Relaxed point defects in LaCuS2 (P21/c)

Each is one defect in a periodic cell, named by the atoms that it adds and removes. Nearby atoms may have rearranged, and its site needn't be the most stable one. Unless it was free, the lattice is the bulk crystal's, which may come from another functional.

Cu in place of one S atom (Cu13La12S23, charge +2, atomic moments summing to 0.4 μB), relaxed in r2SCAN:
48
Lattice="6.6197 -7.3094 0.0615 -1.0348 -7.3094 6.849 -5.5849 -7.3094 -6.9105" pbc="T T T"
La -0.468 -10.628 -5.565
S -3.101 -11.785 -5.383
S -1.921 -8.172 -5.027
La -4.622 -6.912 -4.905
Cu -3.199 -9.806 -3.868
S -0.098 -12.552 -3.467
S 1.177 -16.584 -3.408
Cu -2.384 -12.197 -3.186
Cu -2.357 -4.764 -3.153
La -1.039 -7.632 -2.166
La -0.847 -14.997 -2.018
Cu 2.27 -8.559 -1.97
S -3.547 -13.777 -1.944
S 3.025 -13.799 -1.939
S 4.007 -10.12 -1.73
S -2.52 -10.096 -1.625
La 1.497 -11.518 -1.376
La -5.139 -11.376 -1.423
Cu -3.741 -15.808 -0.401
Cu -3.786 -8.518 -0.438
S 0.653 -8.954 -0.272
S -0.623 -5.576 -0.104
S 0.603 -1.643 -0.059
S -0.629 -20.29 -0.04
S -0.576 -12.954 -0.02
S 0.6 -16.315 0.135
Cu 3.776 -13.457 0.284
Cu -2.841 -13.444 0.274
Cu 3.756 -6.189 0.423
La -1.487 -10.538 1.215
Cu 2.173 -9.696 1.171
S -4.106 -11.818 1.441
S 2.602 -11.859 1.505
La 5.24 -10.54 1.45
S -3.003 -8.091 1.741
S 3.602 -8.109 1.94
La 0.885 -6.816 1.953
La 0.969 -14.155 2.052
Cu 2.458 -17.061 2.923
S -1.145 -12.589 3.339
S 0.054 -9.242 3.304
S -1.135 -5.297 3.399
Cu 2.279 -9.198 3.582
Cu 3.234 -12.072 3.799
La 4.597 -15.002 4.797
S 1.986 -13.703 4.977
La 0.391 -11.307 5.401
S 3.132 -10.165 5.362

Cu in place of one S atom (Cu13La12S23, charge -2, atomic moments summing to 0.5 μB), loosely relaxed in r2SCAN:
48
Lattice="6.6197 -7.3094 0.0615 -1.0348 -7.3094 6.849 -5.5849 -7.3094 -6.9105" pbc="T T T"
La -0.453 -10.559 -5.477
S -3.087 -11.852 -5.378
S -2.024 -8.16 -5.007
La -4.67 -6.85 -4.873
Cu -3.214 -9.6 -3.675
S 1.128 -16.622 -3.443
S -0.167 -12.573 -3.435
S 1.112 -9.314 -3.39
Cu -2.503 -5.104 -3.335
Cu -2.409 -12.063 -3.14
La -0.998 -7.641 -2.05
La -0.852 -14.982 -2.047
S -3.564 -13.747 -1.967
Cu 2.829 -13.895 -1.902
S -2.556 -10.067 -1.534
La 1.543 -11.489 -1.364
La -5.164 -11.362 -1.425
S 4.096 -10.108 -1.408
Cu -3.768 -15.815 -0.344
Cu -3.782 -8.347 -0.333
Cu 2.865 -8.576 -0.234
S -0.629 -20.25 -0.021
S 0.574 -16.351 0.033
S -0.61 -12.978 0.01
S 0.595 -8.984 -0.014
S -0.613 -5.629 -0.01
S 0.589 -1.68 -0.01
Cu -2.889 -13.383 0.217
Cu 3.726 -13.45 0.325
Cu 3.742 -6.162 0.372
S -4.094 -11.782 1.367
La -1.445 -10.583 1.351
La 5.147 -10.578 1.417
S 2.53 -11.817 1.603
S 3.595 -8.16 1.944
La 1.001 -14.273 2.039
S -3.056 -8.32 2.032
La 0.942 -6.936 2.044
Cu 2.379 -9.811 3.11
Cu 2.338 -17.164 3.267
S -1.142 -12.61 3.398
S 0.12 -9.309 3.426
S -1.136 -5.342 3.41
Cu 3.232 -12.157 3.806
La 4.613 -15.052 4.846
S 2.005 -13.735 4.985
S 3.062 -10.07 5.352
La 0.435 -11.361 5.471

Cu in place of one La atom (Cu13La11S24, charge -2), loosely relaxed in r2SCAN:
48
Lattice="6.6197 -7.3094 0.0615 -1.0348 -7.3094 6.849 -5.5849 -7.3094 -6.9105" pbc="T T T"
La -0.399 -10.596 -5.458
Cu 0.369 -14.932 -5.446
S -3.055 -11.867 -5.392
S -1.897 -8.149 -4.984
Cu -3.283 -9.397 -3.658
S 1.079 -16.517 -3.499
S -0.183 -12.523 -3.374
S 1.185 -9.293 -3.407
Cu -2.422 -5.098 -3.306
Cu -2.415 -12.027 -3.112
La -0.877 -14.932 -2.115
La -0.951 -7.71 -2.068
S -3.569 -13.706 -1.924
S 3.037 -13.759 -1.768
S -2.544 -10.088 -1.575
S 4.083 -10.07 -1.471
La 1.485 -11.386 -1.391
La -5.166 -11.344 -1.389
Cu -3.769 -8.446 -0.402
Cu 2.851 -8.458 -0.334
Cu -3.783 -15.953 -0.198
S 0.595 -16.256 -0.013
S -0.589 -12.947 0.014
S 0.595 -8.981 0.003
S -0.561 -5.675 0.019
S 0.576 -1.735 0.007
S -0.549 -20.353 0.08
Cu 3.791 -6.019 0.266
Cu -2.913 -13.528 0.384
Cu 3.77 -13.433 0.39
La -1.493 -10.592 1.356
La 5.176 -10.633 1.426
S -4.109 -11.759 1.47
S 2.517 -11.822 1.599
S -3.029 -8.168 1.867
S 3.623 -8.185 1.892
La 0.95 -14.239 2.05
La 0.984 -6.912 2.098
Cu 2.403 -17.226 3.098
Cu 2.399 -9.813 3.115
S -1.133 -12.63 3.438
S 0.137 -9.311 3.412
S -1.126 -5.326 3.455
Cu 3.236 -12.143 3.83
La 4.677 -15.03 4.871
S 2.005 -13.775 4.969
S 3.082 -10.074 5.348
La 0.442 -11.348 5.497

Cu in place of one La atom (Cu13La11S24, charge -1, atomic moments summing to 0.8 μB), loosely relaxed in r2SCAN:
48
Lattice="6.6197 -7.3094 0.0615 -1.0348 -7.3094 6.849 -5.5849 -7.3094 -6.9105" pbc="T T T"
La -0.434 -10.596 -5.462
S -3.062 -11.869 -5.386
Cu 0.776 -14.669 -5.169
S -1.86 -8.145 -5.009
S 1.097 -16.359 -3.607
Cu -3.3 -9.209 -3.616
S -0.111 -12.685 -3.487
S 1.176 -9.339 -3.428
Cu -2.418 -5.119 -3.316
Cu -2.352 -12.121 -3.127
La -0.947 -14.982 -2.096
La -0.892 -7.71 -2.056
S -3.576 -13.735 -1.922
S 3.069 -13.78 -1.772
S -2.527 -10.111 -1.652
S 4.092 -10.076 -1.481
La 1.494 -11.411 -1.411
La -5.097 -11.401 -1.343
Cu -3.756 -8.468 -0.411
Cu 2.847 -8.51 -0.307
Cu -3.793 -15.944 -0.202
S 0.605 -16.302 -0.04
S -0.593 -12.955 -0.017
S 0.587 -9.006 0.005
S -0.582 -5.65 0.034
S 0.572 -1.599 0.019
S -0.602 -20.396 0.07
Cu 3.728 -6.083 0.293
Cu -2.909 -13.517 0.39
Cu 3.763 -13.429 0.39
La -1.48 -10.603 1.355
La 5.117 -10.572 1.404
S -4.108 -11.783 1.463
S 2.504 -11.835 1.594
S -3.032 -8.178 1.852
S 3.54 -8.196 1.911
La 0.927 -14.259 2.045
La 0.955 -6.917 2.095
Cu 2.403 -17.234 3.089
Cu 2.342 -9.804 3.133
S -1.133 -12.629 3.437
S 0.088 -9.313 3.446
S -1.131 -5.257 3.471
Cu 3.211 -12.145 3.82
La 4.603 -15.027 4.817
S 1.969 -13.767 4.965
S 3.047 -10.11 5.367
La 0.413 -11.361 5.522
